Relaxed structures: P21/c Ba2Bi2O5(100) on Pmn21 Cu2CdGeS4(010)

1 cell of Ba2Bi2O5(100) on 1 of Cu2CdGeS4(010), with [001] along [001]; the film is strained by +3.4% and +1.6% in the plane and −0.9% along its normal. The learned potential PET-MAD placed the film on the substrate, for up to three pairs of terminations. DFT then relaxed up to 6 Å on each side of the interface, with the rest of the substrate held and the rest of the film rigid, and the same atoms of each slab alone.

The interface (12 Ba, 12 Bi, 8 Cd, 16 Cu, 8 Ge, 30 O and 32 S atoms), relaxed in r2SCAN+rVV10:
118
Lattice="6.2783 0 0 0 7.665 0 0 0 60.48" pbc="T T F"
S 0.836 1.771 7.003
S 0.841 5.896 7.005
Cu 2.91 1.886 7.75
Cu 2.912 5.775 7.753
S 4.072 7.663 7.862
Ge 0.054 0 8.091
Cd 0.108 3.834 8.267
S 3.81 3.831 8.358
S 0.63 0.004 10.289
Cd 3.18 7.664 10.293
Ge 3.174 3.832 10.514
S 0.943 3.834 10.676
Cu 0.029 1.886 11.424
Cu 0.028 5.787 11.422
S 4.032 2.065 11.562
S 4.032 5.601 11.562
S 0.893 1.768 13.556
S 0.893 5.897 13.556
Cu 3.161 1.925 13.694
Cu 3.161 5.74 13.694
S 4.102 0 14.474
Ge 0.063 0 14.651
Cd 0.047 3.833 14.79
S 3.785 3.833 14.809
S 0.645 0 16.818
Cd 3.186 0 16.837
Ge 3.202 3.833 16.977
S 0.962 3.833 17.153
Cu 0.022 1.908 17.933
Cu 0.022 5.757 17.933
S 4.032 2.065 18.071
S 4.032 5.601 18.071
S 0.893 1.768 20.065
S 0.893 5.897 20.065
Cu 3.161 1.925 20.203
Cu 3.161 5.74 20.203
S 4.102 0 20.983
Ge 0.063 0 21.16
Cd 0.047 3.833 21.299
S 3.785 3.833 21.318
S 0.645 0 23.327
Cd 3.186 0 23.346
Ge 3.202 3.833 23.486
S 0.962 3.833 23.662
Cu 0.022 1.908 24.442
Cu 0.022 5.757 24.442
S 4.032 2.065 24.58
S 4.032 5.601 24.58
S 0.874 1.799 26.573
S 0.88 5.874 26.588
Cu 3.144 1.91 26.694
Cu 3.154 5.707 26.708
S 4.098 7.65 27.441
Ge 0.061 0.007 27.64
S 3.756 3.8 27.82
Cd 0.024 3.84 27.886
Cd 3.204 7.581 29.785
S 0.648 7.654 29.801
Ge 3.177 3.798 29.995
S 0.933 3.92 30.283
Cu 6.138 1.987 30.49
S 4.094 5.536 31.032
S 3.946 2.007 31.077
Cu 0.074 5.823 31.208
O 0.726 6.579 32.871
Bi 2.785 7.038 33.399
Bi 6.174 1.179 33.506
O 4.799 0.208 34.747
O 1.662 0.762 34.712
O 5.885 2.907 34.714
O 2.794 5.501 34.76
Ba 3.225 2.954 35.115
Ba 6.239 5.438 35.08
Ba 0.061 1.708 37.027
Ba 3.197 6.763 37.024
O 3.52 1.671 37.37
O 4.748 4.403 37.421
O 0.408 6.788 37.355
O 1.623 4.038 37.453
Bi 3.599 3.229 38.719
Bi 0.456 5.242 38.716
O 5.466 2.322 39.622
O 2.32 6.146 39.629
Bi 1.047 1.41 40.531
Bi 4.187 7.062 40.533
O 6.139 0.267 41.834
O 3.006 0.54 41.839
O 1.146 2.988 41.864
O 4.298 5.484 41.864
Ba 4.57 2.909 42.249
Ba 1.423 5.564 42.244
Ba 1.478 1.732 44.147
Ba 4.614 6.738 44.152
O 4.887 1.649 44.534
O 1.755 6.82 44.53
O 3.038 4.097 44.559
O 6.175 4.37 44.55
Bi 4.997 3.229 45.864
Bi 1.853 5.242 45.861
O 0.585 2.322 46.767
O 3.717 6.146 46.774
Bi 2.444 1.41 47.676
Bi 5.584 7.062 47.678
O 1.285 0.178 48.922
O 4.452 0.561 48.996
O 5.695 5.478 49.004
O 2.471 2.942 49.066
Ba 5.975 2.916 49.428
Ba 2.855 5.515 49.395
Ba 5.962 6.784 51.226
Ba 2.968 1.567 51.344
O 4.374 4.002 51.591
O 0.164 1.667 51.695
O 3.315 6.698 51.706
O 1.179 4.694 51.888
Bi 3.107 4.937 52.945
Bi 0.224 3.164 53.107
O 2.23 2.805 53.499

The strained slab of P21/c Ba2Bi2O5(100) alone (12 Ba, 12 Bi and 30 O atoms), relaxed in r2SCAN+rVV10:
54
Lattice="6.2783 0 0 0 7.665 0 0 0 34.56" pbc="T T F"
O 0.62 6.639 6.987
Bi 2.633 6.986 7.39
Bi 6.029 1.087 7.548
O 1.679 0.851 8.605
O 5.809 2.851 8.795
O 2.693 5.483 8.795
O 4.757 0.144 8.895
Ba 6.184 5.387 9.149
Ba 3.174 2.949 9.266
Ba 0.014 1.671 11.087
Ba 3.182 6.733 11.067
O 0.404 6.755 11.418
O 3.48 1.633 11.479
O 1.594 4.002 11.546
O 4.711 4.378 11.49
Bi 3.576 3.212 12.803
Bi 0.433 5.224 12.801
O 5.443 2.305 13.706
O 2.297 6.128 13.713
Bi 1.024 1.393 14.615
Bi 4.164 7.045 14.617
O 6.116 0.25 15.919
O 2.983 0.523 15.923
O 1.123 2.97 15.948
O 4.275 5.467 15.948
Ba 4.547 2.891 16.333
Ba 1.4 5.546 16.328
Ba 1.455 1.715 18.231
Ba 4.591 6.721 18.236
O 4.864 1.632 18.619
O 3.015 4.08 18.644
O 6.152 4.352 18.635
O 1.732 6.803 18.614
Bi 4.974 3.212 19.948
Bi 1.83 5.224 19.946
O 0.562 2.305 20.852
O 3.695 6.128 20.858
Bi 2.421 1.393 21.76
Bi 5.561 7.045 21.762
O 1.262 0.16 23.007
O 4.429 0.544 23.08
O 2.448 2.924 23.15
O 5.672 5.461 23.088
Ba 5.952 2.899 23.513
Ba 2.832 5.498 23.48
Ba 5.939 6.766 25.311
Ba 2.945 1.549 25.428
O 4.351 3.984 25.675
O 0.141 1.649 25.779
O 3.292 6.68 25.79
O 1.156 4.676 25.973
Bi 3.084 4.92 27.03
Bi 0.201 3.147 27.192
O 2.207 2.788 27.583
